Relaxed structures: I4/mmm Ca4P2O(101) on P63/mmc InSe(0001)

3 cells of Ca4P2O(101) on 8 of InSe(0001), with [13-1] along [5-4-10]; the film is strained by +3.7% and +2.8% in the plane and −1.1% along its normal. The learned potential PET-MAD placed the film on the substrate, for up to three pairs of terminations. DFT then relaxed up to 6 Å on each side of the interface, with the rest of the substrate held and the rest of the film rigid, and the same atoms of each slab alone.

The interface (60 Ca, 48 In, 15 O, 30 P and 48 Se atoms), relaxed in r2SCAN+rVV10:
201
Lattice="-2.0128 10.4589 0 -10.0641 -3.4863 0 0 0 60.48" pbc="T T F"
Se -10.058 -1.156 7.928
Se -6.032 -1.156 7.928
Se -8.045 2.33 7.928
Se -4.019 2.33 7.928
Se -10.058 5.816 7.928
Se -6.032 5.816 7.928
Se -2.006 5.816 7.928
Se -4.019 9.303 7.928
In -8.045 -2.317 9.197
In -10.058 1.17 9.197
In -6.033 1.17 9.197
In -2.007 1.17 9.197
In -8.045 4.656 9.197
In -4.02 4.656 9.197
In -6.033 8.142 9.197
In -2.007 8.142 9.197
In -8.051 -2.324 11.995
In -10.064 1.162 11.995
In -6.038 1.162 11.995
In -2.013 1.162 11.995
In -8.051 4.648 11.995
In -4.026 4.648 11.995
In -6.038 8.135 11.995
In -2.013 8.135 11.995
Se -10.064 -1.162 13.262
Se -6.038 -1.162 13.262
Se -8.051 2.324 13.262
Se -4.026 2.324 13.262
Se -10.064 5.811 13.262
Se -6.038 5.81 13.262
Se -2.013 5.81 13.262
Se -4.026 9.297 13.262
Se -8.051 -2.324 16.391
Se -10.064 1.162 16.391
Se -6.038 1.162 16.391
Se -2.013 1.162 16.391
Se -8.051 4.648 16.391
Se -4.026 4.648 16.391
Se -6.038 8.135 16.391
Se -2.013 8.135 16.391
In -10.064 -1.162 17.659
In -6.038 -1.162 17.659
In -8.051 2.324 17.659
In -4.026 2.324 17.659
In -10.064 5.811 17.659
In -6.038 5.81 17.659
In -2.013 5.81 17.659
In -4.026 9.297 17.659
In -10.064 -1.162 20.45
In -6.038 -1.162 20.45
In -8.051 2.324 20.45
In -4.026 2.324 20.45
In -10.064 5.811 20.45
In -6.038 5.81 20.45
In -2.013 5.81 20.45
In -4.026 9.297 20.45
Se -8.051 -2.324 21.718
Se -10.064 1.162 21.718
Se -6.038 1.162 21.718
Se -2.013 1.162 21.718
Se -8.051 4.648 21.718
Se -4.026 4.648 21.718
Se -6.038 8.135 21.718
Se -2.013 8.135 21.718
Se -10.064 -1.162 24.847
Se -6.038 -1.162 24.847
Se -8.051 2.324 24.847
Se -4.026 2.324 24.847
Se -10.064 5.811 24.847
Se -6.038 5.81 24.847
Se -2.013 5.81 24.847
Se -4.026 9.297 24.847
In -6.05 1.161 26.036
In -1.968 1.179 26.14
In -8.056 4.645 26.098
In -4.011 4.652 26.119
In -6.055 8.142 26.078
In -2.016 8.11 26.071
In -8.063 -2.332 26.167
In -10.067 1.181 26.187
In -5.998 1.151 28.792
In -1.912 8.001 28.834
In -3.999 4.617 28.949
In -8.109 4.678 28.895
In -6.214 8.082 28.861
In -8.423 -2.043 28.983
In -9.918 0.673 28.969
In -1.815 1.238 28.999
Se -4.058 9.173 29.945
Se -8.03 2.315 30.128
Se -6.158 -1.119 30.217
Se -4.017 2.245 30.167
Se -1.847 5.651 30.17
Se -10.129 5.828 30.157
Se -6.04 5.803 30.189
Se -10.274 -1.483 31.13
Ca -6.034 1.349 32.533
Ca -9.947 3.617 32.498
Ca -4.019 9.324 32.855
Ca -1.818 4.172 33.243
Ca -5.793 6.259 33.248
Ca -7.566 -1.813 33.255
P -0.649 1.254 33.265
P -4.697 3.599 33.337
P -8.649 5.879 33.338
P -8.616 1.384 34.016
P -4.611 -0.869 34.061
P -2.49 7.206 34.058
Ca -3.32 1.615 35.042
Ca -7.221 3.794 35.031
Ca -11.052 6.072 35.048
O -7.852 -1.983 35.523
O -1.834 3.842 35.524
Ca -9.859 -0.786 35.565
Ca -3.848 5.026 35.612
O -5.812 6.221 35.572
Ca -7.828 7.323 35.615
Ca -6.658 0.119 36.273
Ca -10.674 2.436 36.263
Ca -4.641 8.248 36.336
P -1.164 0.32 37.066
P -5.217 2.615 37.197
P -9.23 4.933 37.197
Ca -8.212 -2.593 37.696
Ca -2.174 3.217 37.696
Ca -6.199 5.541 37.696
P -9.224 0.322 38.285
P -3.185 6.133 38.285
P -7.211 8.457 38.285
Ca -3.785 0.447 39.074
Ca -7.811 2.771 39.074
Ca -1.773 8.582 39.074
Ca -0.491 1.484 39.821
O -2.501 2.652 39.823
Ca -4.517 3.808 39.821
O -6.526 4.976 39.823
Ca -8.543 6.133 39.821
O -10.552 7.3 39.823
Ca -7.261 -0.963 40.57
Ca -1.223 4.848 40.57
Ca -5.249 7.172 40.57
P -5.842 1.483 41.358
P -9.868 3.807 41.358
P -3.83 9.618 41.358
Ca -2.833 2.075 41.945
Ca -6.859 4.399 41.945
Ca -10.885 6.723 41.945
P -9.883 -0.82 42.535
P -3.845 4.99 42.535
P -7.87 7.315 42.535
Ca -4.445 -0.695 43.323
Ca -8.47 1.629 43.323
Ca -2.432 7.44 43.323
Ca -1.151 0.342 44.071
O -3.16 1.51 44.072
Ca -5.176 2.666 44.071
O -7.186 3.834 44.072
Ca -9.202 4.99 44.071
O -11.211 6.158 44.072
Ca -7.921 -2.105 44.819
Ca -1.883 3.705 44.819
Ca -5.908 6.029 44.819
P -6.502 0.341 45.607
P -10.528 2.665 45.607
P -4.489 8.476 45.607
Ca -3.493 0.933 46.195
Ca -7.518 3.257 46.195
Ca -11.544 5.581 46.195
P -0.479 1.524 46.784
P -4.504 3.848 46.784
P -8.53 6.172 46.784
Ca -9.13 0.487 47.573
Ca -3.091 6.297 47.573
Ca -7.117 8.621 47.573
O -3.861 0.302 48.306
Ca -5.87 1.469 48.307
O -7.886 2.626 48.306
Ca -9.896 3.793 48.307
O -1.848 8.437 48.306
Ca -3.858 9.604 48.307
Ca -2.568 2.544 48.965
Ca -6.593 4.869 48.965
Ca -10.619 7.193 48.965
P -7.2 -0.823 49.798
P -1.161 4.987 49.798
P -5.187 7.312 49.798
Ca -4.009 0.041 50.561
Ca -8.034 2.365 50.561
Ca -1.996 8.175 50.561
P -1.133 0.374 50.872
P -5.159 2.698 50.872
P -9.185 5.022 50.872
Ca -9.728 -0.554 51.282
Ca -3.689 5.257 51.282
Ca -7.715 7.581 51.282
O -4.719 -1.173 52.37
Ca -6.484 0.408 52.443
O -8.744 1.151 52.37
Ca -10.509 2.733 52.443
O -2.706 6.962 52.37
Ca -4.471 8.543 52.443

The strained slab of I4/mmm Ca4P2O(101) alone (60 Ca, 15 O and 30 P atoms), relaxed in r2SCAN+rVV10:
105
Lattice="-2.0128 10.4589 0 -10.0641 -3.4863 0 0 0 33.6" pbc="T T F"
Ca -5.927 1.334 6.967
Ca -9.953 3.658 6.967
Ca -3.914 9.469 6.967
Ca -7.745 -1.839 7.441
P -0.575 1.292 7.4
P -4.6 3.616 7.4
Ca -1.706 3.971 7.441
P -8.626 5.94 7.4
Ca -5.732 6.295 7.441
P -4.537 -0.915 8.187
P -8.563 1.409 8.187
P -2.524 7.22 8.187
Ca -3.126 1.521 9.229
Ca -7.152 3.845 9.229
Ca -11.178 6.17 9.229
O -7.833 -1.988 9.736
O -1.794 3.822 9.736
O -5.82 6.147 9.736
Ca -9.866 -0.862 9.76
Ca -3.828 4.948 9.76
Ca -7.853 7.272 9.76
Ca -6.64 0.081 10.497
Ca -10.666 2.405 10.497
Ca -4.627 8.216 10.497
P -1.169 0.26 11.367
P -5.194 2.584 11.367
P -9.22 4.908 11.367
Ca -8.189 -2.614 11.885
Ca -2.151 3.196 11.885
Ca -6.176 5.52 11.885
P -9.2 0.301 12.475
P -3.162 6.112 12.475
P -7.188 8.436 12.475
Ca -3.762 0.426 13.263
Ca -7.787 2.75 13.263
Ca -1.749 8.561 13.263
Ca -0.468 1.463 14.011
O -2.477 2.631 14.012
Ca -4.493 3.787 14.011
O -6.503 4.955 14.012
Ca -8.519 6.112 14.011
O -10.528 7.279 14.012
Ca -7.238 -0.984 14.759
Ca -1.2 4.827 14.759
Ca -5.225 7.151 14.759
P -5.819 1.462 15.547
P -9.845 3.786 15.547
P -3.806 9.597 15.547
Ca -2.81 2.054 16.135
Ca -6.836 4.378 16.135
Ca -10.861 6.702 16.135
P -9.86 -0.841 16.724
P -3.821 4.969 16.724
P -7.847 7.293 16.724
Ca -4.421 -0.716 17.513
Ca -8.447 1.608 17.513
Ca -2.409 7.419 17.513
Ca -1.127 0.321 18.261
O -3.137 1.489 18.262
Ca -5.153 2.645 18.261
O -7.162 3.813 18.262
Ca -9.179 4.969 18.261
O -11.188 6.137 18.262
Ca -7.898 -2.126 19.009
Ca -1.859 3.684 19.009
Ca -5.885 6.008 19.009
P -6.478 0.32 19.797
P -10.504 2.644 19.797
P -4.466 8.454 19.797
Ca -3.47 0.912 20.385
Ca -7.495 3.236 20.385
Ca -11.521 5.56 20.385
P -0.455 1.503 20.974
P -4.481 3.827 20.974
P -8.507 6.151 20.974
Ca -9.107 0.466 21.763
Ca -3.068 6.276 21.763
Ca -7.094 8.6 21.763
O -3.837 0.281 22.496
Ca -5.847 1.448 22.496
O -7.863 2.605 22.496
Ca -9.873 3.772 22.496
O -1.824 8.416 22.496
Ca -3.834 9.583 22.496
Ca -2.544 2.523 23.154
Ca -6.57 4.847 23.154
Ca -10.595 7.172 23.154
P -7.176 -0.844 23.988
P -1.138 4.966 23.988
P -5.164 7.291 23.988
Ca -3.985 0.02 24.751
Ca -8.011 2.344 24.751
Ca -1.972 8.154 24.751
P -1.11 0.353 25.062
P -5.136 2.677 25.062
P -9.161 5.002 25.062
Ca -9.704 -0.575 25.472
Ca -3.666 5.236 25.472
Ca -7.692 7.56 25.472
O -4.695 -1.194 26.56
Ca -6.46 0.387 26.633
O -8.721 1.13 26.56
Ca -10.486 2.712 26.633
O -2.682 6.94 26.56
Ca -4.448 8.522 26.633

The interface (60 Ca, 48 In, 15 O, 30 P and 48 Se atoms), relaxed in r2SCAN+rVV10:
201
Lattice="-2.0128 10.4589 0 -10.0641 -3.4863 0 0 0 60.48" pbc="T T F"
Se -10.058 -1.156 7.926
Se -6.032 -1.156 7.926
Se -8.045 2.33 7.926
Se -4.019 2.33 7.926
Se -10.058 5.816 7.926
Se -6.032 5.816 7.926
Se -2.006 5.816 7.926
Se -4.019 9.303 7.926
In -8.045 -2.317 9.195
In -10.058 1.17 9.195
In -6.033 1.17 9.195
In -2.007 1.17 9.195
In -8.045 4.656 9.195
In -4.02 4.656 9.195
In -6.033 8.142 9.195
In -2.007 8.142 9.195
In -8.051 -2.324 11.993
In -10.064 1.162 11.993
In -6.038 1.162 11.993
In -2.013 1.162 11.993
In -8.051 4.648 11.993
In -4.026 4.648 11.993
In -6.038 8.135 11.993
In -2.013 8.135 11.993
Se -10.064 -1.162 13.26
Se -6.038 -1.162 13.26
Se -8.051 2.324 13.26
Se -4.026 2.324 13.26
Se -10.064 5.811 13.26
Se -6.038 5.81 13.26
Se -2.013 5.81 13.26
Se -4.026 9.297 13.26
Se -8.051 -2.324 16.389
Se -10.064 1.162 16.389
Se -6.038 1.162 16.389
Se -2.013 1.162 16.389
Se -8.051 4.648 16.389
Se -4.026 4.648 16.389
Se -6.038 8.135 16.389
Se -2.013 8.135 16.389
In -10.064 -1.162 17.657
In -6.038 -1.162 17.657
In -8.051 2.324 17.657
In -4.026 2.324 17.657
In -10.064 5.811 17.657
In -6.038 5.81 17.657
In -2.013 5.81 17.657
In -4.026 9.297 17.657
In -10.064 -1.162 20.448
In -6.038 -1.162 20.448
In -8.051 2.324 20.448
In -4.026 2.324 20.448
In -10.064 5.811 20.448
In -6.038 5.81 20.448
In -2.013 5.81 20.448
In -4.026 9.297 20.448
Se -8.051 -2.324 21.716
Se -10.064 1.162 21.716
Se -6.038 1.162 21.716
Se -2.013 1.162 21.716
Se -8.051 4.648 21.716
Se -4.026 4.648 21.716
Se -6.038 8.135 21.716
Se -2.013 8.135 21.716
Se -10.064 -1.162 24.845
Se -6.038 -1.162 24.845
Se -8.051 2.324 24.845
Se -4.026 2.324 24.845
Se -10.064 5.811 24.845
Se -6.038 5.81 24.845
Se -2.013 5.81 24.845
Se -4.026 9.297 24.845
In -8.052 -2.311 26.097
In -10.066 1.161 26.12
In -6.037 1.155 26.103
In -1.999 1.156 26.085
In -8.047 4.652 26.093
In -4.026 4.653 26.114
In -6.046 8.129 26.13
In -2.021 8.127 26.084
In -8.04 -2.21 28.878
In -6.018 1.083 28.893
In -1.912 1.095 28.851
In -10.156 1.156 28.927
In -8.02 4.64 28.878
In -3.992 4.708 28.923
In -2.085 8.09 28.859
In -6.065 8.112 28.952
Se -3.948 2.289 30.037
Se -10.106 5.85 30.008
Se -8.048 2.297 30.108
Se -10.068 -1.149 30.227
Se -4.046 9.274 30.211
Se -6.031 -1.177 30.283
Se -6.052 5.761 30.257
Se -2.022 5.845 30.295
Ca -3.264 1.077 32.812
Ca -7.256 3.445 32.821
Ca -11.297 5.721 32.821
O -1.009 0.314 32.943
O -5.061 2.659 32.99
O -9.037 4.955 32.982
Ca -10.084 -1.452 33.964
Ca -4.054 4.353 34.031
Ca -8.067 6.672 34.018
P -4.594 -1.243 34.433
P -2.581 6.888 34.439
P -8.63 1.064 34.47
Ca -5.755 1.42 34.722
Ca -9.756 3.734 34.722
Ca -3.72 9.568 34.717
P -2.543 2.288 35.5
P -6.574 4.629 35.541
P -10.61 6.947 35.501
Ca -7.206 -1.085 36.338
Ca -1.135 4.708 36.339
Ca -5.171 7.054 36.346
Ca -3.876 0.005 36.973
O -5.867 1.2 36.997
Ca -7.897 2.332 36.984
O -9.892 3.524 36.996
Ca -1.858 8.137 36.974
O -3.859 9.327 36.99
Ca -0.634 0.964 37.697
Ca -4.663 3.29 37.71
Ca -8.682 5.612 37.707
P -9.244 -0.025 38.518
P -3.205 5.785 38.518
P -7.231 8.11 38.518
Ca -6.235 0.567 39.106
Ca -10.26 2.891 39.106
Ca -4.222 8.701 39.106
P -3.221 1.158 39.695
P -7.246 3.482 39.695
P -11.272 5.806 39.695
Ca -7.846 -2.203 40.484
Ca -1.808 3.607 40.484
Ca -5.833 5.931 40.484
Ca -4.552 -1.166 41.231
O -6.562 0.001 41.233
Ca -8.578 1.158 41.231
O -10.587 2.326 41.233
Ca -2.539 6.968 41.231
O -4.549 8.136 41.233
Ca -1.258 -0.127 41.98
Ca -5.284 2.197 41.98
Ca -9.31 4.521 41.98
P -9.903 -1.167 42.768
P -3.865 4.643 42.768
P -7.89 6.967 42.768
Ca -6.894 -0.576 43.356
Ca -10.92 1.749 43.356
Ca -4.881 7.559 43.356
P -3.88 0.016 43.945
P -7.906 2.34 43.945
P -1.867 8.15 43.945
Ca -2.467 2.465 44.733
Ca -6.493 4.789 44.733
Ca -10.518 7.113 44.733
O -7.221 -1.141 45.483
Ca -9.237 0.016 45.481
O -1.183 4.67 45.483
Ca -3.199 5.826 45.481
O -5.208 6.994 45.483
Ca -7.224 8.15 45.481
Ca -5.944 1.055 46.23
Ca -9.969 3.379 46.23
Ca -3.931 9.189 46.23
P -0.499 1.177 47.018
P -4.524 3.501 47.018
P -8.55 5.825 47.018
Ca -7.554 -1.718 47.605
Ca -1.515 4.093 47.605
Ca -5.541 6.417 47.605
P -4.51 -1.105 48.129
P -8.536 1.22 48.129
P -2.497 7.03 48.129
Ca -3.064 1.394 48.99
Ca -7.09 3.718 48.99
Ca -11.116 6.043 48.99
Ca -9.905 -1.151 49.732
Ca -3.866 4.659 49.732
Ca -7.892 6.984 49.732
O -7.906 -2.338 49.758
O -1.868 3.473 49.758
O -5.893 5.797 49.758
Ca -6.585 -0.049 50.265
Ca -10.611 2.275 50.265
Ca -4.572 8.086 50.265
P -1.155 0.073 51.302
P -5.181 2.398 51.302
P -9.207 4.722 51.302
Ca -7.997 -2.497 52.05
P -9.131 0.184 52.093
Ca -1.958 3.313 52.05
Ca -5.984 5.638 52.05
P -3.093 5.994 52.093
P -7.119 8.318 52.093
Ca -3.791 0.154 52.521
Ca -7.816 2.478 52.521
Ca -1.778 8.288 52.521

The strained slab of I4/mmm Ca4P2O(101) alone (60 Ca, 15 O and 30 P atoms), relaxed in r2SCAN+rVV10:
105
Lattice="-2.0128 10.4589 0 -10.0641 -3.4863 0 0 0 33.6" pbc="T T F"
O -0.998 0.335 7.042
Ca -3.248 1.078 6.97
O -5.023 2.659 7.042
Ca -7.274 3.404 6.972
O -9.049 4.983 7.042
Ca -11.299 5.728 6.971
Ca -10.075 -1.445 8.132
Ca -4.035 4.365 8.133
Ca -8.062 6.69 8.132
P -4.575 -1.216 8.544
P -8.601 1.108 8.545
P -2.563 6.918 8.543
Ca -5.726 1.437 8.844
Ca -9.754 3.759 8.843
Ca -3.713 9.572 8.844
P -2.536 2.31 9.612
P -6.56 4.635 9.613
P -10.588 6.96 9.611
Ca -7.17 -1.074 10.46
Ca -1.131 4.735 10.463
Ca -5.155 7.062 10.46
Ca -3.864 0.011 11.101
O -5.851 1.218 11.11
Ca -7.889 2.335 11.101
O -9.877 3.54 11.108
Ca -1.851 8.145 11.101
O -3.839 9.351 11.109
Ca -0.625 0.969 11.832
Ca -4.652 3.294 11.832
Ca -8.676 5.619 11.83
P -9.232 -0.016 12.627
P -3.193 5.794 12.627
P -7.219 8.118 12.627
Ca -6.222 0.576 13.215
Ca -10.248 2.9 13.215
Ca -4.21 8.71 13.215
P -3.208 1.167 13.804
P -7.234 3.491 13.804
P -11.26 5.815 13.804
Ca -7.834 -2.194 14.593
Ca -1.795 3.616 14.593
Ca -5.821 5.94 14.593
Ca -4.54 -1.157 15.34
O -6.549 0.01 15.342
Ca -8.565 1.167 15.34
O -10.575 2.334 15.342
Ca -2.527 6.977 15.34
O -4.536 8.145 15.342
Ca -1.246 -0.118 16.089
Ca -5.272 2.206 16.089
Ca -9.297 4.53 16.089
P -9.891 -1.159 16.877
P -3.853 4.652 16.877
P -7.878 6.976 16.877
Ca -6.882 -0.567 17.464
Ca -10.908 1.758 17.464
Ca -4.869 7.568 17.464
P -3.868 0.025 18.054
P -7.893 2.349 18.054
P -1.855 8.159 18.054
Ca -2.455 2.474 18.842
Ca -6.481 4.798 18.842
Ca -10.506 7.122 18.842
O -7.209 -1.132 19.591
Ca -9.225 0.024 19.59
O -1.17 4.678 19.591
Ca -3.186 5.835 19.59
O -5.196 7.003 19.591
Ca -7.212 8.159 19.59
Ca -5.931 1.064 20.338
Ca -9.957 3.388 20.338
Ca -3.918 9.198 20.338
P -0.486 1.185 21.126
P -4.512 3.51 21.126
P -8.538 5.834 21.126
Ca -7.541 -1.709 21.714
Ca -1.503 4.101 21.714
Ca -5.529 6.426 21.714
P -4.498 -1.096 22.237
P -8.523 1.228 22.237
P -2.485 7.039 22.237
Ca -3.052 1.403 23.099
Ca -7.077 3.727 23.099
Ca -11.103 6.051 23.099
Ca -9.892 -1.142 23.841
Ca -3.854 4.668 23.841
Ca -7.88 6.992 23.841
O -7.894 -2.329 23.867
O -1.855 3.482 23.867
O -5.881 5.806 23.867
Ca -6.573 -0.04 24.373
Ca -10.598 2.284 24.373
Ca -4.56 8.095 24.373
P -1.143 0.082 25.411
P -5.169 2.406 25.411
P -9.194 4.731 25.411
Ca -7.984 -2.488 26.159
P -9.119 0.193 26.202
Ca -1.946 3.322 26.159
Ca -5.972 5.646 26.159
P -3.08 6.003 26.202
P -7.106 8.327 26.202
Ca -3.778 0.162 26.63
Ca -7.804 2.487 26.63
Ca -1.765 8.297 26.63
